Relaxed structures: Cmce Ga(001) on Im-3m W(110)

3 cells of Ga(001) on 7 of W(110), with [100] along [1-10]; the film is strained by +0.1% and −2.5% in the plane and +1.0% along its normal. The learned potential PET-MAD placed the film on the substrate, for up to three pairs of terminations. DFT then relaxed up to 6 Å on each side of the interface, with the rest of the substrate held and the rest of the film rigid, and the same atoms of each slab alone.

The interface (Ga36W42), relaxed in r2SCAN+rVV10:
78
Lattice="-3.6475 2.5792 0 -8.2069 -7.7376 0 0 0 38.4" pbc="T T F"
W -10.03 -6.445 6.838
W -7.294 -6.445 6.838
W -8.206 -3.866 6.838
W -5.47 -3.866 6.838
W -6.382 -1.287 6.838
W -3.647 -1.287 6.838
W -4.559 1.292 6.838
W -8.206 -7.736 8.989
W -9.118 -5.157 8.989
W -6.382 -5.157 8.989
W -7.294 -2.578 8.989
W -4.558 -2.578 8.989
W -5.47 0.001 8.989
W -2.734 0.001 8.989
W -7.295 -6.448 11.217
W -8.207 -3.869 11.217
W -5.471 -3.869 11.217
W -6.383 -1.29 11.217
W -3.648 -1.29 11.217
W -4.559 1.29 11.217
W -1.824 1.29 11.217
W -3.648 2.577 13.442
W -9.116 -5.154 13.452
W -6.378 -5.152 13.465
W -7.293 -2.579 13.469
W -4.562 -2.585 13.473
W -5.48 -0.01 13.462
W -2.742 -0.007 13.454
W -7.293 -6.441 15.662
W -8.209 -3.878 15.711
W -5.472 -3.871 15.723
W -6.384 -1.291 15.719
W -3.648 -1.287 15.711
W -4.568 1.28 15.661
W -1.827 1.288 15.651
W -0.004 0.003 17.802
W -9.156 -5.205 17.871
W -6.397 -5.186 17.942
W -7.304 -2.597 17.932
W -5.463 0.021 17.918
W -2.721 0.033 17.889
W -4.551 -2.581 17.964
Ga -7.4 -6.689 20.022
Ga -8.213 -4.031 19.983
Ga -6.228 -1.388 20.013
Ga -4.513 1.511 19.964
Ga -5.275 -4.02 20.107
Ga -3.586 -1.124 20.07
Ga -7.908 -5.288 22.158
Ga -7.103 -1.295 22.337
Ga -3.78 0.84 22.258
Ga -6.115 -3.672 22.616
Ga -2.74 -1.547 22.608
Ga -10.394 -5.077 22.659
Ga -8.51 -6.569 24.366
Ga -8.283 -2.229 24.429
Ga -4.354 -0.482 24.405
Ga -9.611 -4.123 25.189
Ga -5.66 -2.404 25.189
Ga -1.708 -0.684 25.189
Ga -7.789 -5.411 26.656
Ga -7.485 -1.113 26.656
Ga -3.533 0.607 26.656
Ga -10.384 -5.248 27.423
Ga -6.432 -3.528 27.423
Ga -2.481 -1.809 27.423
Ga -8.517 -6.374 29.045
Ga -8.213 -2.075 29.045
Ga -4.261 -0.356 29.045
Ga -9.616 -4.001 29.629
Ga -5.664 -2.282 29.629
Ga -1.713 -0.562 29.629
Ga -9.939 -5.793 31.611
Ga -5.988 -4.074 31.611
Ga -5.684 0.225 31.611
Ga -7.504 -6.045 31.662
Ga -7.2 -1.746 31.662
Ga -3.249 -0.027 31.662

The strained slab of Cmce Ga(001) alone (Ga36), relaxed in r2SCAN+rVV10:
36
Lattice="-3.6475 2.5792 0 -8.2069 -7.7376 0 0 0 25.6" pbc="T T F"
Ga -9.28 -6.433 7.022
Ga -5.33 -4.713 7.024
Ga -10.346 -4.21 7.032
Ga -6.395 -2.491 7.033
Ga -2.445 -0.77 7.034
Ga -5.028 -0.413 7.024
Ga -7.689 -5.466 9.052
Ga -7.385 -1.168 9.053
Ga -3.437 0.554 9.053
Ga -10.287 -5.254 9.658
Ga -6.336 -3.535 9.659
Ga -2.388 -1.813 9.659
Ga -8.588 -6.647 11.255
Ga -8.285 -2.348 11.255
Ga -4.334 -0.628 11.255
Ga -9.637 -4.213 12.072
Ga -5.686 -2.493 12.072
Ga -1.734 -0.774 12.072
Ga -7.815 -5.501 13.54
Ga -7.511 -1.202 13.54
Ga -3.559 0.517 13.54
Ga -10.41 -5.337 14.307
Ga -6.458 -3.618 14.307
Ga -2.507 -1.898 14.307
Ga -8.543 -6.463 15.929
Ga -8.239 -2.165 15.929
Ga -4.287 -0.445 15.929
Ga -9.642 -4.091 16.512
Ga -5.69 -2.371 16.512
Ga -1.739 -0.652 16.512
Ga -7.53 -6.134 18.546
Ga -9.965 -5.883 18.495
Ga -6.013 -4.163 18.495
Ga -7.226 -1.836 18.546
Ga -3.275 -0.116 18.546
Ga -5.709 0.135 18.495
